Relaxed structures: I-42d AgGaSe2(110) on Fm-3m CaSe(100)

3 cells of AgGaSe2(110) on 8 of CaSe(100), with [1-10] along [011]; the film is strained by +1.9% and −1.0% in the plane and −0.6% along its normal. The learned potential PET-MAD placed the film on the substrate, for up to three pairs of terminations. DFT then relaxed up to 6 Å on each side of the interface, with the rest of the substrate held and the rest of the film rigid, and the same atoms of each slab alone.

The interface (33 Ag, 56 Ca, 33 Ga and 122 Se atoms), relaxed in r2SCAN+rVV10:
244
Lattice="-8.3727 0 0 -4.1864 -16.7454 0 0 0 56" pbc="T T F"
Se -10.466 -14.653 6.973
Se -6.279 -14.653 6.973
Se -10.466 -10.467 6.973
Se -6.279 -10.467 6.973
Se -6.279 -6.28 6.973
Se -2.093 -6.28 6.973
Se -6.279 -2.094 6.973
Se -2.093 -2.094 6.973
Ca -8.372 -12.56 7.085
Ca -4.186 -12.56 7.085
Ca -8.372 -8.374 7.085
Ca -4.186 -8.374 7.085
Ca -8.372 -4.187 7.085
Ca -4.186 -4.187 7.085
Ca -4.186 -0.001 7.085
Ca 0.001 -0.001 7.085
Ca -10.466 -14.652 9.938
Ca -6.279 -14.652 9.938
Ca -10.466 -10.466 9.938
Ca -6.279 -10.466 9.938
Ca -6.279 -6.28 9.938
Ca -2.093 -6.28 9.938
Ca -6.279 -2.093 9.938
Ca -2.093 -2.093 9.938
Se -8.374 -12.56 9.98
Se -4.188 -12.56 9.98
Se -8.374 -8.373 9.98
Se -4.188 -8.373 9.98
Se -8.374 -4.187 9.98
Se -4.188 -4.187 9.98
Se -4.188 -0.001 9.98
Se -0.002 -0.001 9.98
Se -10.466 -14.652 12.918
Se -6.279 -14.652 12.918
Ca -8.373 -12.559 12.918
Ca -4.186 -12.559 12.918
Se -10.466 -10.466 12.918
Se -6.279 -10.466 12.918
Ca -8.373 -8.373 12.918
Ca -4.186 -8.373 12.918
Se -6.28 -6.279 12.918
Se -2.093 -6.279 12.918
Ca -8.373 -4.186 12.918
Ca -4.186 -4.186 12.918
Se -6.28 -2.093 12.918
Se -2.093 -2.093 12.918
Ca -4.186 0 12.918
Ca 0 0 12.918
Ca -10.466 -14.652 15.878
Ca -6.279 -14.652 15.878
Se -8.373 -12.559 15.878
Se -4.186 -12.559 15.878
Ca -10.466 -10.466 15.878
Ca -6.279 -10.466 15.878
Se -8.373 -8.373 15.878
Se -4.186 -8.373 15.878
Ca -6.28 -6.279 15.878
Ca -2.093 -6.279 15.878
Se -8.373 -4.186 15.878
Se -4.186 -4.186 15.878
Ca -6.28 -2.093 15.878
Ca -2.093 -2.093 15.878
Se -4.186 0 15.878
Se 0 0 15.878
Se -10.466 -14.652 18.838
Se -6.279 -14.652 18.838
Ca -8.373 -12.559 18.838
Ca -4.186 -12.559 18.838
Se -10.466 -10.466 18.838
Se -6.279 -10.466 18.838
Ca -8.373 -8.373 18.838
Ca -4.186 -8.373 18.838
Se -6.28 -6.279 18.838
Se -2.093 -6.279 18.838
Ca -8.373 -4.186 18.838
Ca -4.186 -4.186 18.838
Se -6.28 -2.093 18.838
Se -2.093 -2.093 18.838
Ca -4.186 0 18.838
Ca 0 0 18.838
Se -12.546 -16.719 21.739
Se -8.372 -4.198 21.74
Se -4.189 -4.192 21.733
Ca -2.094 -2.094 21.714
Se -8.39 -16.727 21.757
Ca -10.465 -14.667 21.774
Ca -6.286 -14.674 21.789
Ca -10.471 -10.468 21.834
Ca -6.278 -10.463 21.81
Se -8.354 -8.385 21.816
Ca -2.097 -6.259 21.821
Ca -6.278 -6.247 21.816
Ca -6.281 -2.098 21.757
Se -8.368 -12.558 21.883
Se -4.196 -12.562 21.865
Se -4.207 -8.383 21.85
Se -2.072 -2.083 24.526
Se -6.303 -2.076 24.628
Ca -0.046 -0.133 24.636
Se -6.301 -14.778 24.707
Ca -8.394 -4.098 24.666
Ca -4.16 -4.101 24.663
Ca -4.144 -0.172 24.69
Se -10.477 -10.537 24.775
Ca -8.438 -8.271 24.753
Ca -4.122 -8.242 24.82
Se -6.278 -6.173 24.823
Se -2.093 -6.181 24.783
Se -10.453 -14.858 24.854
Ca -8.381 -12.625 24.882
Ca -4.187 -12.646 24.874
Se -6.269 -10.487 25.121
Ag -6.28 -4.84 27.149
Ag -6.1 -15.127 27.425
Ga -10.634 -14.765 27.403
Ag -10.354 -9.867 27.353
Se -4.227 -3.046 27.413
Ga -6.44 -9.616 27.497
Se -8.303 -8.225 27.548
Se -8.486 -3.079 27.632
Se -8.455 -13.792 27.657
Se -4.115 -13.418 27.651
Se -4.292 -8.491 27.725
Ga -2.26 -3.981 28.117
Se -10.512 -16.739 28.96
Se -6.384 -11.213 29.332
Ga -8.242 -1.409 29.412
Ag -4.121 -1.399 29.505
Se -1.877 -0.009 29.534
Se -2.082 -5.811 29.576
Ga -8.35 -12.522 29.684
Se -10.293 -11.115 29.72
Ga -4.149 -7.046 29.652
Se -6.051 -5.595 29.718
Ag -8.134 -7.093 29.861
Ag -4.171 -12.382 30.097
Ag -10.293 -15.661 31.379
Se -8.112 -2.721 31.472
Ga -6.185 -15.417 31.615
Se -8.181 -14.039 31.562
Ag -6.082 -9.967 31.561
Se -3.985 -8.424 31.615
Ga -10.372 -9.772 31.692
Ga -6.18 -4.183 31.673
Ag -1.944 -4.168 31.662
Se -4.205 -2.78 31.769
Se -4.136 -14.163 31.909
Se -8.328 -8.544 31.942
Se -10.487 -11.187 33.641
Se -6.301 -5.605 33.641
Se -2.115 -0.023 33.641
Ag -8.267 -12.588 33.77
Ga -4.078 -12.59 33.767
Ga -8.264 -7.008 33.767
Ag -4.081 -7.006 33.77
Ag -8.267 -1.424 33.77
Ga -4.078 -1.426 33.767
Se -6.046 -11.188 33.894
Se -1.86 -5.606 33.894
Se -6.046 -0.025 33.894
Se -3.95 -13.977 35.744
Se -8.136 -8.395 35.744
Se -3.95 -2.813 35.744
Ga -10.359 -15.383 35.87
Ag -6.169 -15.375 35.871
Ag -10.356 -9.794 35.871
Ga -6.173 -9.801 35.87
Ag -6.169 -4.212 35.871
Ga -1.987 -4.219 35.87
Se -8.393 -13.98 35.996
Se -4.206 -8.398 35.996
Se -8.393 -2.816 35.996
Se -6.301 -11.187 37.846
Se -2.115 -5.605 37.846
Se -6.301 -0.023 37.846
Ga -8.264 -12.59 37.971
Ag -4.081 -12.588 37.975
Ag -8.267 -7.006 37.975
Ga -4.078 -7.008 37.971
Ga -8.264 -1.426 37.971
Ag -4.081 -1.424 37.975
Se -10.232 -11.188 38.098
Se -6.046 -5.606 38.098
Se -1.86 -0.025 38.098
Se -8.136 -13.977 39.949
Se -3.95 -8.395 39.949
Se -8.136 -2.813 39.949
Ag -10.356 -15.375 40.075
Ga -6.173 -15.383 40.075
Ga -10.359 -9.801 40.075
Ag -6.169 -9.794 40.075
Ga -6.173 -4.219 40.075
Ag -1.983 -4.212 40.075
Se -4.206 -13.98 40.201
Se -8.393 -8.398 40.201
Se -4.206 -2.816 40.201
Se -10.487 -11.187 42.05
Se -6.301 -5.605 42.05
Se -2.115 -0.023 42.05
Ag -8.267 -12.588 42.179
Ga -4.078 -12.59 42.176
Ga -8.264 -7.008 42.176
Ag -4.081 -7.006 42.179
Ag -8.267 -1.424 42.179
Ga -4.078 -1.426 42.176
Se -6.046 -11.188 42.303
Se -1.86 -5.606 42.303
Se -6.046 -0.025 42.303
Se -3.944 -13.977 44.179
Se -8.131 -8.396 44.179
Se -3.944 -2.814 44.179
Ga -10.342 -15.386 44.278
Ag -6.189 -15.362 44.271
Ag -10.375 -9.781 44.271
Ga -6.156 -9.804 44.278
Ag -6.189 -4.199 44.271
Ga -1.969 -4.222 44.278
Se -8.408 -13.946 44.406
Se -4.222 -8.364 44.406
Se -8.408 -2.782 44.406
Se -6.246 -11.264 46.197
Se -2.06 -5.682 46.197
Se -6.246 -0.1 46.197
Ga -8.315 -12.513 46.383
Ga -4.129 -6.931 46.383
Ga -8.315 -1.35 46.383
Se -10.367 -11.219 46.498
Se -6.181 -5.637 46.498
Se -1.995 -0.055 46.498
Ag -4.141 -12.933 46.629
Ag -8.328 -7.351 46.629
Ag -4.141 -1.769 46.629
Ag -10.542 -14.915 47.925
Ga -6.049 -14.888 47.919
Ga -10.236 -9.306 47.919
Ag -6.355 -9.333 47.925
Ag -2.169 -3.751 47.925
Ga -6.049 -3.724 47.919
Se -8.138 -13.824 48.38
Se -3.952 -8.243 48.38
Se -8.138 -2.661 48.38
Se -4.271 -13.969 49.037
Se -8.458 -8.387 49.037
Se -4.271 -2.805 49.037

The strained slab of I-42d AgGaSe2(110) alone (33 Ag, 33 Ga and 66 Se atoms), relaxed in r2SCAN+rVV10:
132
Lattice="-8.3727 0 0 -4.1864 -16.7454 0 0 0 35.84" pbc="T T F"
Se -3.89 -14.003 6.869
Se -8.093 -8.429 6.862
Se -3.897 -2.826 6.87
Se -8.393 -13.845 7.525
Se -4.227 -8.261 7.514
Se -8.399 -2.683 7.52
Ga -10.487 -14.909 8.001
Ag -5.998 -14.902 7.993
Ag -10.211 -9.323 7.978
Ga -6.317 -9.329 7.999
Ag -6 -3.738 7.992
Ga -2.123 -3.741 7.996
Ag -4.011 -12.922 9.232
Ag -8.201 -7.356 9.228
Ag -4.011 -1.772 9.248
Se -6.166 -11.232 9.424
Se -1.98 -5.657 9.407
Se -6.162 -0.073 9.42
Ga -8.219 -12.533 9.527
Ga -4.036 -6.951 9.516
Ga -8.218 -1.369 9.519
Se -10.279 -11.263 9.704
Se -6.097 -5.685 9.703
Se -1.906 -0.102 9.705
Se -8.137 -13.963 11.498
Se -3.941 -8.373 11.493
Se -8.13 -2.792 11.495
Ag -10.376 -15.351 11.636
Ga -6.196 -15.389 11.63
Ga -10.377 -9.806 11.63
Ag -6.175 -9.757 11.64
Ga -6.196 -4.228 11.629
Ag -1.981 -4.196 11.627
Se -4.236 -13.961 11.71
Se -8.415 -8.38 11.709
Se -4.225 -2.812 11.717
Se -10.49 -11.192 13.599
Se -6.304 -5.611 13.599
Se -2.118 -0.029 13.599
Ag -8.27 -12.594 13.727
Ga -4.081 -12.595 13.724
Ga -8.267 -7.014 13.724
Ag -4.084 -7.012 13.727
Ag -8.27 -1.43 13.727
Ga -4.081 -1.432 13.724
Se -6.049 -11.194 13.851
Se -1.863 -5.612 13.851
Se -6.049 -0.03 13.851
Se -3.953 -13.982 15.702
Se -8.139 -8.4 15.702
Se -3.953 -2.819 15.702
Ga -10.362 -15.388 15.828
Ag -6.172 -15.381 15.828
Ag -10.359 -9.799 15.828
Ga -6.176 -9.806 15.828
Ag -6.172 -4.218 15.828
Ga -1.99 -4.225 15.828
Se -8.396 -13.986 15.954
Se -4.209 -8.404 15.954
Se -8.396 -2.822 15.954
Se -6.304 -11.192 17.803
Se -2.117 -5.611 17.803
Se -6.304 -0.029 17.803
Ga -8.267 -12.595 17.929
Ag -4.084 -12.594 17.932
Ag -8.27 -7.012 17.932
Ga -4.081 -7.014 17.929
Ga -8.267 -1.432 17.929
Ag -4.084 -1.43 17.932
Se -10.235 -11.194 18.056
Se -6.049 -5.612 18.056
Se -1.863 -0.03 18.056
Se -8.139 -13.982 19.906
Se -3.953 -8.4 19.906
Se -8.139 -2.819 19.906
Ag -10.359 -15.381 20.033
Ga -6.176 -15.388 20.032
Ga -10.362 -9.806 20.032
Ag -6.172 -9.799 20.033
Ga -6.176 -4.225 20.032
Ag -1.986 -4.218 20.033
Se -4.209 -13.986 20.158
Se -8.396 -8.404 20.158
Se -4.209 -2.822 20.158
Se -10.49 -11.192 22.008
Se -6.304 -5.611 22.008
Se -2.118 -0.029 22.008
Ag -8.27 -12.594 22.137
Ga -4.081 -12.595 22.133
Ga -8.267 -7.014 22.133
Ag -4.084 -7.012 22.137
Ag -8.27 -1.43 22.137
Ga -4.081 -1.432 22.133
Se -6.049 -11.194 22.26
Se -1.863 -5.612 22.26
Se -6.049 -0.03 22.26
Se -3.947 -13.983 24.136
Se -8.133 -8.401 24.136
Se -3.947 -2.82 24.136
Ga -10.345 -15.392 24.235
Ag -6.191 -15.368 24.229
Ag -10.378 -9.786 24.229
Ga -6.159 -9.81 24.235
Ag -6.191 -4.205 24.229
Ga -1.972 -4.228 24.235
Se -8.411 -13.952 24.364
Se -4.225 -8.37 24.364
Se -8.411 -2.788 24.364
Se -6.249 -11.27 26.154
Se -2.063 -5.688 26.154
Se -6.249 -0.106 26.154
Ga -8.318 -12.519 26.34
Ga -4.132 -6.937 26.34
Ga -8.318 -1.355 26.34
Se -10.37 -11.225 26.455
Se -6.184 -5.643 26.455
Se -1.998 -0.061 26.455
Ag -4.144 -12.938 26.587
Ag -8.33 -7.357 26.587
Ag -4.144 -1.775 26.587
Ag -10.544 -14.921 27.882
Ga -6.052 -14.894 27.876
Ga -10.239 -9.312 27.876
Ag -6.358 -9.339 27.882
Ag -2.172 -3.757 27.882
Ga -6.052 -3.73 27.876
Se -8.141 -13.83 28.337
Se -3.955 -8.248 28.337
Se -8.141 -2.667 28.337
Se -4.274 -13.974 28.994
Se -8.461 -8.392 28.994
Se -4.274 -2.811 28.994
